Relaxed structures: amorphous SiO2/HfO2 with an oxide layer of 75% Ti and 25% Po

Each slab has the added oxide between SiO2 below and HfO2 above. Learned potentials melted, quenched and relaxed it. DFT then relaxed only its middle, for up to 12 steps.

A slab (Hf24O112Po2Si24Ti6), relaxed in r2SCAN:
168
Lattice="10.5 0 0 0 10.5 0 0 0 30" pbc="T T F"
O 2.996 5.014 5.494
O 5.246 6.572 5.834
O 5.366 3.873 5.894
Si 4.455 5.193 6.196
O 7.318 8.254 6.429
O 0.257 4.085 6.458
O 7.016 1.911 6.633
Si 1.819 4.564 6.561
O 10.146 8.079 6.783
Si 5.887 7.631 6.919
O 3.101 0.407 7.015
O 2.465 3.141 7.082
Si 5.922 2.995 7.154
O 1.563 6.036 7.224
O 4.772 8.794 7.172
Si 8.675 8.676 7.267
O 8.685 10.321 7.315
O 2.119 8.527 7.601
Si 8.118 1.306 7.667
Si 0.922 7.451 7.663
Si 3.418 9.474 7.748
Si 3.167 1.871 7.762
O 9.255 2.443 7.778
O 4.739 2.2 7.911
Si 10.026 3.853 7.911
O 4.248 5.209 7.854
O 6.521 4.073 8.245
O 9.201 5.213 8.312
O 6.17 6.789 8.292
O 8.483 7.932 8.692
Si 5.619 5.339 8.765
O 7.323 1.287 9.082
O 0.644 3.569 9.065
O 2.486 1.594 9.218
Si 9.276 6.598 9.211
O 0.328 7.123 9.157
O 3.622 9.763 9.35
Si 1.356 2.445 10.047
O 5.303 5.303 10.32
O 6.056 9.958 10.495
Si 7.083 0.717 10.589
O 8.748 6.443 10.69
Si 4.535 9.396 10.653
O 0.374 1.381 10.79
O 4.63 7.807 11.005
O 8.522 0.281 11.226
O 2.036 3.385 11.194
O 2.929 5.893 11.377
O 6.391 1.834 11.538
Si 4.547 6.245 11.475
O 8.361 4.104 11.647
Si 9.91 0.723 11.944
Si 1.861 4.821 11.905
O 0.306 5.297 11.887
Si 9.192 5.476 11.884
O 3.789 10.175 11.884
Po 6.533 3.668 12.544
O 0.045 9.819 12.599
O 5.273 5.709 12.786
O 9.716 1.73 13.181
O 8.736 6.283 13.211
O 3.905 2.479 13.313
Ti 4.073 0.611 13.395
O 2.159 4.649 13.529
O 6.721 8.048 13.663
Si 0.039 9.09 14.037
O 5.663 10.481 14.021
Si 2.837 3.307 14.243
O 7.626 3.321 14.158
Si 8.01 7.275 14.225
O 0.876 7.711 14.193
O 9.013 8.588 14.538
O 1.556 2.42 14.637
O 2.889 0.204 14.678
Si 5.941 9.043 14.698
Hf 9.445 2.644 14.934
Ti 1.004 6.025 15.038
O 4.522 8.291 14.972
O 10.141 4.623 15.118
O 0.136 10.192 15.256
O 3.688 3.818 15.524
O 7.829 6.532 15.633
O 2.631 6.127 15.701
Ti 1.637 0.886 15.906
O 8.257 1.134 15.86
O 6.797 9.183 16.066
Hf 8.69 9.785 16.386
O 5.391 2.171 16.563
O 8.308 3.458 16.57
Po 3.633 7.687 16.64
O 0.196 2.022 16.662
O 0.306 6.344 16.733
Hf 8.866 5.336 16.788
Si 4.06 3.031 16.902
O 2.659 2.211 17.22
O 5.048 6.37 17.257
O 1.955 10.136 17.259
Hf 7.157 2.077 17.383
O 9.765 8.954 17.821
O 7.692 0.199 18.168
O 4.425 3.921 18.223
O 7.208 4.851 18.3
O 10.01 4.203 18.423
Hf 0.93 2.65 18.483
O 9.118 6.541 18.515
O 4.527 8.604 18.494
O 5.097 0.695 18.829
Hf 0.606 6.04 18.775
Ti 6.05 6.143 18.809
O 6.877 7.831 18.808
Hf 0.885 9.569 18.82
O 0.025 0.898 18.961
O 1.865 7.611 19.043
O 1.897 4.554 19.123
Ti 6.165 9.664 19.071
O 7.756 2.488 19.398
O 2.521 2.188 19.84
Hf 3.632 4.02 20.024
Hf 8.619 4.332 20.006
Hf 8.852 0.825 20.079
Hf 8.515 7.718 20.107
Hf 3.528 8.155 20.129
O 2.518 9.917 20.121
Ti 3.861 0.905 20.184
O 4.549 6.048 20.196
O 7.518 9.658 20.395
O 7.426 6.004 20.53
O 10.059 9.394 20.52
O 9.989 2.688 20.588
O 10.192 6.064 20.599
O 4.861 2.525 20.657
O 4.961 9.573 20.666
O 3.684 0.823 22.22
O 8.935 0.823 22.21
O 3.685 4.301 22.219
O 8.936 4.3 22.211
O 3.698 7.811 22.215
O 8.949 7.811 22.206
O 0.965 0.814 22.416
O 6.213 0.813 22.415
O 0.966 4.307 22.417
O 6.214 4.307 22.415
O 0.976 7.81 22.407
O 6.224 7.811 22.403
Hf 5.097 2.561 22.706
Hf 10.349 2.559 22.7
Hf 5.109 6.059 22.697
Hf 10.362 6.058 22.693
Hf 5.109 9.561 22.699
Hf 10.361 9.56 22.691
Hf 2.439 0.811 23.807
Hf 7.692 0.812 23.798
Hf 2.441 4.306 23.806
Hf 7.692 4.306 23.799
Hf 2.447 7.809 23.8
Hf 7.699 7.81 23.791
O 1.291 2.559 24.229
O 3.735 2.562 24.188
O 6.544 2.561 24.228
O 8.986 2.561 24.179
O 1.302 6.063 24.224
O 3.743 6.059 24.17
O 6.554 6.064 24.22
O 8.993 6.059 24.161
O 1.301 9.557 24.222
O 3.743 9.562 24.171
O 6.555 9.558 24.221
O 8.994 9.563 24.16

A slab (Hf24O112Po2Si24Ti6), relaxed in r2SCAN:
168
Lattice="10.5 0 0 0 10.5 0 0 0 29" pbc="T T F"
O 10.183 8.895 5.089
O 0.717 1.18 5.312
O 10.373 3.712 5.438
O 9.416 6.224 5.36
O 7.665 4.291 5.71
O 4.187 0.811 5.807
Si 0.645 10.102 5.784
O 5.076 3.48 5.852
Si 9.2 7.764 5.855
O 7.568 8.087 5.909
O 2.205 9.547 5.94
O 2.51 2.918 5.989
Si 9.216 4.729 6.014
Si 0.905 2.618 6.115
O 4.89 8.663 6.262
Si 3.995 2.358 6.381
O 5.842 6.102 6.419
Si 6.223 4.49 6.458
Si 3.746 9.859 6.481
Si 6.169 7.696 6.718
O 10.27 10.38 7.117
O 9.73 7.758 7.39
O 9.373 4.705 7.644
O 0.59 2.769 7.735
O 4.166 2.169 8.001
O 6.368 3.982 7.986
Si 9.988 9.17 8.131
O 3.679 10.112 8.101
O 6.127 0.39 8.283
O 6.428 7.874 8.341
Si 10.389 3.931 8.657
Si 4.596 0.791 8.764
O 0.977 9.071 8.752
O 8.571 9.499 8.808
O 8.267 1.625 9.086
O 1.218 4.806 9.057
Si 7.503 0.199 9.17
O 4.064 4.528 9.324
Si 5.712 4.402 9.393
O 2.703 6.834 9.645
Si 2.616 5.153 9.816
O 6.129 5.831 9.911
Si 1.781 8.211 9.863
O 9.494 3.643 9.983
Si 6.456 7.387 9.961
O 4.261 0.852 10.324
Si 8.157 2.757 10.255
O 6.644 3.399 10.31
O 6.971 0.026 10.707
O 7.94 7.387 10.726
O 0.565 7.634 10.742
O 2.569 9.399 10.675
O 5.352 8.075 10.96
O 2.447 4.365 11.246
Si 3.135 0.3 11.362
O 2.243 1.652 11.723
O 8.265 2.016 11.706
Si 7.029 0.989 12.022
Si 8.484 7.107 12.248
Si 0.798 7.426 12.326
O 5.728 1.883 12.363
Si 2.432 3.182 12.358
O 2.353 6.88 12.547
O 9.995 6.445 12.599
Po 4.093 8.046 12.776
O 3.63 10.161 12.777
O 7.449 6.115 13.01
O 8.614 8.519 12.999
O 0.77 8.871 13.002
O 3.772 3.23 13.248
O 7.155 0.094 13.336
O 1.291 3.644 13.435
Si 5.168 2.583 13.707
O 6.11 3.819 14.239
O 9.867 0.411 14.315
O 4.929 6.535 14.286
Ti 8.37 9.731 14.321
Ti 6.445 5.59 14.408
Hf 1.271 9.939 14.555
O 9.408 3.467 14.712
Ti 0.382 4.462 14.746
O 2.881 8.528 14.847
O 2.131 1.165 14.917
O 5.163 1.545 14.947
O 0.961 6.258 15.182
O 7.586 8.468 15.486
Ti 9.298 1.811 15.631
O 7.896 0.553 15.786
Po 2.696 6.862 16.02
O 7.29 5.925 16.078
O 0.392 9.177 16.12
O 0.908 3.859 16.423
Hf 6.343 1.542 16.505
Hf 2.039 2.089 16.601
O 3.63 3.248 16.666
Si 7.489 7.418 16.68
O 0.001 1.403 16.849
O 7.949 2.804 16.808
O 2.155 7.969 17.652
O 8.726 7.708 17.752
O 6.306 7.871 17.759
O 2.239 0.389 17.893
O 6.234 0.146 18.013
Hf 0.684 9.493 17.997
O 5.75 2.73 18.073
O 9.373 5.207 18.1
O 2.38 5.442 18.094
O 5.767 5.201 18.285
Hf 7.526 4.051 18.4
Ti 0.542 4.297 18.435
O 9.18 10.139 18.413
Hf 4.006 4.005 18.473
O 2 2.971 18.713
Ti 7.527 9.268 18.663
O 10.017 2.958 19.089
O 0.471 7.965 19.482
Hf 9.3 6.698 19.565
Hf 5.724 6.763 19.62
Hf 2.377 6.857 19.572
O 4.092 7.831 19.594
Hf 2.524 1.266 19.726
Hf 9.238 1.271 19.697
Hf 5.782 1.36 19.678
O 7.561 2.548 19.76
O 4.132 2.598 19.92
O 0.577 5.398 20.038
O 7.54 7.974 19.988
O 4.129 0.116 20.142
O 0.625 0.345 20.052
O 3.997 5.381 20.146
O 7.652 5.382 20.066
O 7.483 0.059 20.176
O 2.321 1.291 21.774
O 5.82 1.288 21.774
O 9.326 1.293 21.776
O 2.319 6.54 21.772
O 5.824 6.537 21.77
O 9.331 6.543 21.773
O 2.317 4.013 21.971
O 5.82 4.01 21.967
O 9.321 4.013 21.967
O 2.322 9.263 21.974
O 5.821 9.261 21.968
O 9.323 9.263 21.973
Hf 0.57 5.13 22.256
Hf 4.068 5.125 22.253
Hf 7.569 5.125 22.255
Hf 0.572 10.378 22.26
Hf 4.07 10.377 22.259
Hf 7.57 10.375 22.259
Hf 2.317 2.54 23.359
Hf 5.817 2.539 23.359
Hf 9.32 2.542 23.36
Hf 2.321 7.789 23.359
Hf 5.821 7.787 23.357
Hf 9.324 7.791 23.361
O 0.571 1.248 23.732
O 4.069 1.244 23.732
O 7.566 1.244 23.73
O 0.571 6.496 23.733
O 4.072 6.492 23.726
O 7.571 6.494 23.726
O 0.567 3.691 23.786
O 4.069 3.685 23.78
O 7.569 3.686 23.782
O 0.573 8.939 23.789
O 4.073 8.934 23.784
O 7.569 8.935 23.785

A slab (Hf24O112Po2Si24Ti6), relaxed in r2SCAN:
168
Lattice="10.5 0 0 0 10.5 0 0 0 29" pbc="T T F"
O 1.71 0.561 5.131
O 2.025 3.406 5.259
O 2.77 6.049 5.521
O 9.518 6.581 5.511
O 8.828 3.955 5.57
O 4.935 7.755 5.634
O 2.35 8.626 5.639
O 10.242 9.147 5.605
Si 1.447 2 5.852
O 10.325 1.927 5.975
Si 1.227 9.735 5.974
O 7.623 1.511 6.08
Si 3.375 7.465 6.09
Si 2.111 4.739 6.235
O 7.717 8.217 6.186
Si 8.882 2.516 6.347
Si 9.323 7.994 6.293
Si 9.522 5.212 6.354
Si 6.15 8.318 6.606
O 0.576 4.932 6.733
O 5.924 9.937 6.698
Si 6.875 0.625 7.246
O 2.175 1.933 7.309
O 3.033 4.495 7.53
O 1.116 10.161 7.564
O 8.635 5.38 7.721
O 3.365 7.484 7.715
O 9.944 7.774 7.799
O 8.842 2.826 7.945
O 5.944 7.46 7.986
O 8.086 10.448 8.091
O 5.98 1.523 8.238
Si 1.67 0.915 8.462
Si 8.258 4.146 8.696
Si 4.543 7.228 8.804
O 6.67 3.954 8.92
Si 3.399 4.434 9.087
O 2.877 0.302 9.344
Si 5.787 2.682 9.345
O 4.259 3.101 9.322
Si 10.11 7.982 9.407
O 0.797 1.808 9.506
O 4.265 5.765 9.457
Si 8.189 10.24 9.716
O 4.465 8.423 9.843
O 1.16 7.831 9.89
O 9.576 9.441 9.86
O 2.106 4.132 10.025
O 9.018 4.249 10.102
O 6.851 9.507 10.268
O 9.244 7.013 10.439
O 8.369 1.065 10.629
Si 1.507 2.749 10.658
O 6.173 2.355 10.872
Si 5.418 9.13 10.942
Si 3.01 0.3 10.965
O 4.547 10.457 11.34
O 2.576 1.803 11.446
Si 1.697 8.115 11.418
Si 9.463 3.944 11.6
O 1.967 9.714 11.591
Si 7.412 1.784 11.736
O 0.394 3.247 11.703
O 2.968 7.312 11.935
Si 9.436 6.952 12.062
O 5.587 8.063 12.117
O 8.385 2.982 12.354
O 0.417 7.624 12.373
O 9.444 5.331 12.47
O 6.86 0.878 12.917
O 8.399 7.637 13.071
Ti 4.371 7.198 13.238
O 4.16 5.397 13.388
O 6.624 4.284 13.617
O 4.501 9.864 14.29
Ti 5.053 4.239 14.468
Ti 8.264 4.175 14.466
O 3.004 7.787 14.54
O 5.834 7.292 14.555
Po 5.88 0.691 14.81
O 9.916 3.283 14.754
Ti 7.569 7.441 14.757
O 4.546 2.363 14.978
Po 1.179 6.968 15.007
O 8.419 5.812 15.178
O 2.228 0.583 15.736
O 7.436 3.106 15.745
O 9.419 0.673 15.781
O 2.088 5.419 15.796
O 7.99 8.833 15.866
Hf 3.187 9.386 15.943
Ti 10.404 2.119 16.025
O 5.184 4.968 16.046
O 1.317 8.416 16.34
O 4.775 0.291 16.639
Ti 3.243 1.865 16.608
O 1.576 2.867 16.617
Si 7.782 2.777 17.286
Hf 8.599 10.073 17.343
O 9.408 2.961 17.537
O 7.377 1.241 17.58
O 3.719 3.458 17.722
Hf 1.915 4.689 17.68
O 6.472 6.672 17.849
O 0.299 5.846 17.946
O 3.632 8.821 17.867
Hf 5.219 5.114 18.023
O 10.383 0.662 18.162
O 6.929 3.819 18.204
O 3.223 1.028 18.257
O 3.416 6.029 18.304
O 6.925 9.409 18.462
Hf 5.062 10.165 18.645
O 9.412 8.667 18.813
O 1.532 3.457 19.345
Hf 10.454 6.945 19.494
Hf 6.911 7.583 19.494
O 1.453 8.569 19.544
Hf 10.242 2.455 19.579
Hf 3.215 7.608 19.564
Hf 3.373 2.398 19.691
Hf 0.151 10.073 19.766
O 4.979 3.574 19.872
O 5.045 8.504 19.906
O 8.798 3.615 20.133
O 5.735 5.9 20.132
O 4.945 0.936 20.177
O 8.591 6.414 20.177
O 9.052 0.843 20.27
O 1.524 1.021 20.266
Hf 6.88 3.938 20.287
O 1.72 6.233 20.266
O 3.45 2.328 21.848
O 10.444 2.332 21.842
O 3.458 7.577 21.843
O 6.965 7.583 21.847
O 10.449 7.578 21.838
O 6.95 2.335 21.853
O 3.455 5.049 22.044
O 10.454 5.05 22.04
O 3.457 10.301 22.035
O 6.955 10.305 22.043
O 10.451 10.304 22.032
O 6.954 5.056 22.05
Hf 1.702 0.917 22.321
Hf 5.205 0.92 22.334
Hf 8.703 0.924 22.327
Hf 1.704 6.163 22.325
Hf 5.205 6.168 22.332
Hf 8.707 6.171 22.329
Hf 3.45 3.578 23.436
Hf 6.952 3.585 23.44
Hf 10.45 3.579 23.432
Hf 3.456 8.83 23.426
Hf 6.96 8.833 23.432
Hf 10.455 8.832 23.422
O 1.695 2.283 23.797
O 5.198 2.286 23.809
O 8.703 2.29 23.805
O 1.704 7.535 23.791
O 5.21 7.536 23.802
O 8.714 7.539 23.804
O 1.706 9.977 23.846
O 1.702 4.726 23.859
O 5.199 4.729 23.864
O 8.704 4.734 23.861
O 5.205 9.977 23.856
O 8.708 9.983 23.854

A slab (Hf24O112Po2Si24Ti6), relaxed in r2SCAN:
168
Lattice="10.5 0 0 0 10.5 0 0 0 29" pbc="T T F"
O 8.546 9.016 5.081
O 9.991 1.163 5.278
O 8.214 6.169 5.311
O 1.482 3.083 5.707
O 9.409 3.753 5.724
Si 7.879 7.685 5.845
Si 9.007 10.452 5.833
O 6.736 4.058 5.907
O 7.59 0.715 6.05
O 2.165 5.665 5.99
O 6.249 7.796 6
Si 10.462 2.546 6.068
Si 8.198 4.75 6.154
O 4.088 3.887 6.327
O 3.49 7.952 6.294
Si 2.477 4.132 6.475
O 5.176 10.099 6.516
Si 4.969 8.501 6.738
Si 2.273 7.023 6.888
O 0.841 7.789 6.938
Si 5.566 3.624 6.956
Si 6.334 0.602 7.068
O 9.816 9.944 7.158
O 5.664 2.043 7.268
O 8.616 7.689 7.283
O 10.492 2.224 7.65
Si 10.016 8.405 7.659
O 8.33 4.993 7.771
O 2.137 4.033 8.06
O 4.992 8.235 8.327
O 6.987 0.029 8.433
O 5.89 4.426 8.355
O 2.608 6.528 8.414
Si 7.31 4.896 9.035
Si 0.077 1.573 9.097
O 10.304 8.095 9.196
O 1.122 0.356 9.26
Si 2.246 5.166 9.278
O 9.086 1.169 9.494
O 2.637 8.895 9.624
Si 4.229 8.578 9.68
Si 7.825 0.239 9.803
O 7.298 6.298 9.861
O 0.737 5.188 10.011
O 7.643 3.739 10.113
O 0.604 2.608 10.182
O 8.364 9.318 10.327
O 4.88 9.894 10.41
Si 1.731 9.95 10.454
O 3.185 4.881 10.569
O 4.469 7.324 10.637
Si 9.725 8.512 10.633
Si 0.479 3.947 11.032
O 7.114 0.893 11.073
O 0.464 9.325 11.299
Si 7.648 6.725 11.402
O 9.177 7.269 11.512
O 2.69 0.177 11.561
Si 7.926 3.894 11.692
O 9.538 3.844 11.824
Si 4.245 10.273 11.878
O 6.587 7.698 12.119
Si 4.958 7.481 12.169
O 1.488 3.781 12.27
O 7.547 5.353 12.27
Ti 3.103 4.908 12.539
O 5.082 0.968 12.574
Si 6.686 1.293 12.575
O 7.084 2.892 12.624
O 4.334 8.883 12.748
O 4.575 6.067 12.808
O 1.959 6.044 13.439
O 7.483 0.646 13.809
Po 0.207 2.4 13.838
O 3.678 3.706 13.844
O 2.013 1.632 14.179
Si 3.201 2.535 14.875
O 0.312 4.113 14.878
Ti 1.109 5.827 15.008
Po 6.644 5.385 15.145
O 4.399 1.504 15.215
O 10.281 6.983 15.223
O 5.15 6.69 15.298
O 9.841 1.417 15.376
Ti 8.068 0.826 15.6
O 3.902 9.085 15.839
O 8.887 9.457 15.855
O 7.441 2.419 16.07
O 2.559 3.093 16.238
O 2.345 6.415 16.305
O 7.696 6.663 16.294
Ti 4.622 0.115 16.355
Ti 9.248 7.927 16.484
O 6.452 10.391 16.492
Ti 4.09 7.355 16.612
O 6.152 4.533 16.823
O 0.317 4.846 17.727
O 3.453 0.444 17.828
Hf 1.391 3.163 17.85
O 0.271 8.182 17.82
O 8.421 1.005 18.042
O 4.492 6.144 17.983
O 5.638 8.25 17.955
O 0.797 1.135 18.09
Hf 7.193 2.919 18.051
O 8.282 4.697 18.152
O 2.863 8.15 18.173
O 8.182 8.151 18.199
Hf 1.71 6.353 18.376
Hf 1.655 9.837 18.431
O 2.613 4.541 18.536
Hf 6.742 6.137 18.458
Hf 6.929 9.916 18.504
O 5.879 1.429 18.589
O 5.99 4.169 19.169
Hf 9.696 1.194 19.612
Hf 9.587 4.688 19.631
Hf 4.268 1 19.682
O 0.28 3.006 19.652
Hf 4.223 4.772 19.712
Hf 4.392 8.043 19.654
Hf 9.545 8.13 19.697
O 0.251 6.437 19.799
O 0.241 9.836 19.855
O 5.489 9.807 19.936
O 8.279 2.816 20.01
O 3.413 2.793 20.078
O 8.213 6.38 20.096
O 2.934 6.48 20.142
O 5.597 6.517 20.132
O 2.886 9.928 20.102
O 8.242 9.9 20.128
O 4.145 1.134 21.781
O 9.398 1.136 21.79
O 4.144 4.638 21.783
O 9.394 4.639 21.79
O 4.146 8.137 21.781
O 9.397 8.135 21.788
O 1.618 1.141 21.98
O 6.87 1.143 21.98
O 1.616 4.641 21.978
O 6.869 4.643 21.981
O 1.619 8.14 21.98
O 6.87 8.143 21.982
Hf 2.732 2.892 22.265
Hf 7.984 2.892 22.272
Hf 2.733 6.391 22.266
Hf 7.984 6.392 22.274
Hf 2.734 9.891 22.266
Hf 7.985 9.892 22.273
Hf 0.149 1.14 23.373
Hf 5.397 1.14 23.366
Hf 0.149 4.64 23.372
Hf 5.397 4.641 23.367
Hf 0.149 8.14 23.372
Hf 5.397 8.141 23.367
O 4.102 2.889 23.736
O 9.354 2.892 23.745
O 4.104 6.392 23.737
O 9.355 6.393 23.748
O 4.104 9.889 23.739
O 9.356 9.888 23.747
O 1.295 2.892 23.794
O 6.543 2.891 23.794
O 1.297 6.39 23.792
O 6.544 6.391 23.795
O 1.296 9.892 23.793
O 6.544 9.893 23.794

A slab (Hf24O112Po2Si24Ti6), relaxed in r2SCAN:
168
Lattice="10.5 0 0 0 10.5 0 0 0 29" pbc="T T F"
O 1.194 2.421 5.116
O 9.444 0.815 5.476
O 3.773 2.955 5.541
O 1.853 4.984 5.499
O 1.628 7.661 5.594
O 5.391 8.342 5.75
Si 2.246 3.444 5.834
O 3.962 6.274 5.82
O 7.312 9.922 5.775
O 5.031 0.62 5.89
Si 0.433 1.247 5.938
O 1.341 10.381 5.895
O 9.752 8.802 6.064
Si 2.404 6.354 6.189
O 6.418 5.698 6.321
Si 0.856 8.887 6.332
Si 8.786 10.09 6.327
Si 4.861 2.137 6.448
Si 5.823 9.786 6.364
O 6.269 3.005 6.46
Si 5.295 6.881 6.464
Si 6.443 4.4 7.313
O 0.125 1.775 7.441
O 2.088 3.343 7.433
O 2.34 6.485 7.818
O 1.108 8.76 7.93
O 8.699 10.322 7.943
O 4.353 1.982 7.999
O 5.719 9.681 7.992
O 5.27 7.155 8.065
O 5.158 4.375 8.309
O 7.704 4.504 8.344
Si 0.986 2.712 8.421
Si 1.553 7.498 8.831
Si 5.941 8.342 8.921
Si 4.378 3.204 9.043
O 0.121 3.906 9.068
O 7.521 8.339 9.278
Si 8.303 9.78 9.402
O 0.385 6.582 9.473
O 1.558 1.709 9.578
O 3.134 3.918 9.861
Si 7.705 4.485 9.976
O 2.482 7.976 10.042
O 7.314 0.364 10.114
Si 0.075 5.135 10.159
O 5.058 8.543 10.254
O 9.62 9.641 10.329
O 5.028 2.654 10.452
O 7.721 2.97 10.522
O 9.002 5.224 10.568
O 6.435 5.303 10.594
O 3.25 10.434 10.604
Si 3.581 8.87 10.817
Si 2.132 1.052 10.946
Si 7.593 1.521 11.205
Si 3.782 3.356 11.286
O 0.927 4.829 11.494
O 0.987 0.314 11.805
Si 9.942 10.36 11.764
O 9.053 1.219 11.868
O 2.823 2.211 11.876
Si 5.858 5.437 12.098
O 4.381 4.593 12.187
O 6.523 1.469 12.411
O 3.463 8.44 12.385
O 5.575 6.968 12.497
O 9.599 9.34 12.945
O 6.77 4.786 13.224
Po 1.56 5.895 13.276
O 9.9 6.348 13.385
Si 4.458 7.682 13.454
O 2.312 4.086 13.826
Po 8.845 4.281 13.768
Si 6.33 1.905 13.949
O 4.973 2.736 14.1
O 3.649 6.419 14.143
Ti 9.448 7.987 14.182
O 7.703 2.614 14.544
O 5.007 8.712 14.528
Ti 4.18 4.325 14.586
O 10.363 3.284 14.728
O 7.844 7.701 14.815
O 6.422 0.681 15.016
O 1.091 5.732 15.348
O 0.287 8.377 15.38
O 1.781 1.399 15.461
Ti 1.464 3.154 15.588
O 8.491 5.121 15.56
O 5.399 5.064 15.713
Ti 5.639 9.709 16.045
O 9.671 0.475 16.078
O 3.3 3.744 16.071
Hf 6.897 6.405 16.183
Hf 0.998 10.244 16.243
Hf 8.043 1.423 16.35
Ti 1.602 7.013 16.6
O 6.245 8.176 16.87
O 2.299 8.681 16.881
O 4.287 10.235 16.945
O 0.757 3.629 17.314
O 7.155 10.431 17.337
O 8.271 3.108 17.393
Hf 9.704 5.068 17.428
O 2.981 6.148 17.535
O 8.391 6.745 17.544
Hf 4.337 4.558 17.744
O 5.927 5.936 17.97
O 0.552 6.56 17.973
O 1.399 0.165 18.108
Hf 7.768 8.629 18.287
O 5.758 3.234 18.427
O 9.492 9.335 18.735
Hf 3.285 9.62 18.688
O 3.151 3.219 18.825
O 9.592 4.426 19.238
O 4.203 7.909 19.268
Hf 0.96 3.22 19.435
Hf 7.833 3.219 19.396
O 4.211 0.581 19.515
O 9.653 1.825 19.453
Hf 2.492 6.668 19.518
Hf 0.115 0.109 19.713
O 4.188 5.417 19.742
Ti 5.712 6.496 19.745
Hf 4.716 2.378 19.905
O 6.886 8.107 19.931
O 1.807 8.599 19.963
O 1.609 4.978 20.15
O 1.627 1.49 20.212
O 6.799 1.712 20.161
O 6.944 4.983 20.153
O 0.33 3.217 21.765
O 5.58 3.216 21.766
O 0.329 6.719 21.763
O 5.579 6.719 21.765
O 0.329 10.219 21.763
O 5.579 10.217 21.764
O 2.858 3.21 21.961
O 8.107 3.212 21.961
O 2.857 6.709 21.96
O 8.108 6.71 21.963
O 2.857 10.21 21.96
O 8.107 10.21 21.96
Hf 1.744 1.46 22.249
Hf 6.994 1.46 22.248
Hf 1.745 4.96 22.249
Hf 6.995 4.962 22.25
Hf 1.745 8.46 22.247
Hf 6.995 8.46 22.249
Hf 4.33 6.71 23.35
Hf 9.581 6.71 23.349
Hf 4.33 10.209 23.349
Hf 9.58 10.21 23.349
Hf 4.33 3.209 23.351
Hf 9.581 3.211 23.35
O 0.376 1.465 23.722
O 5.626 1.462 23.721
O 0.376 4.966 23.719
O 5.625 4.964 23.721
O 0.376 8.465 23.72
O 5.625 8.465 23.722
O 3.185 1.459 23.775
O 8.435 1.46 23.773
O 3.184 4.959 23.775
O 8.435 4.96 23.777
O 3.185 8.459 23.773
O 8.436 8.46 23.774
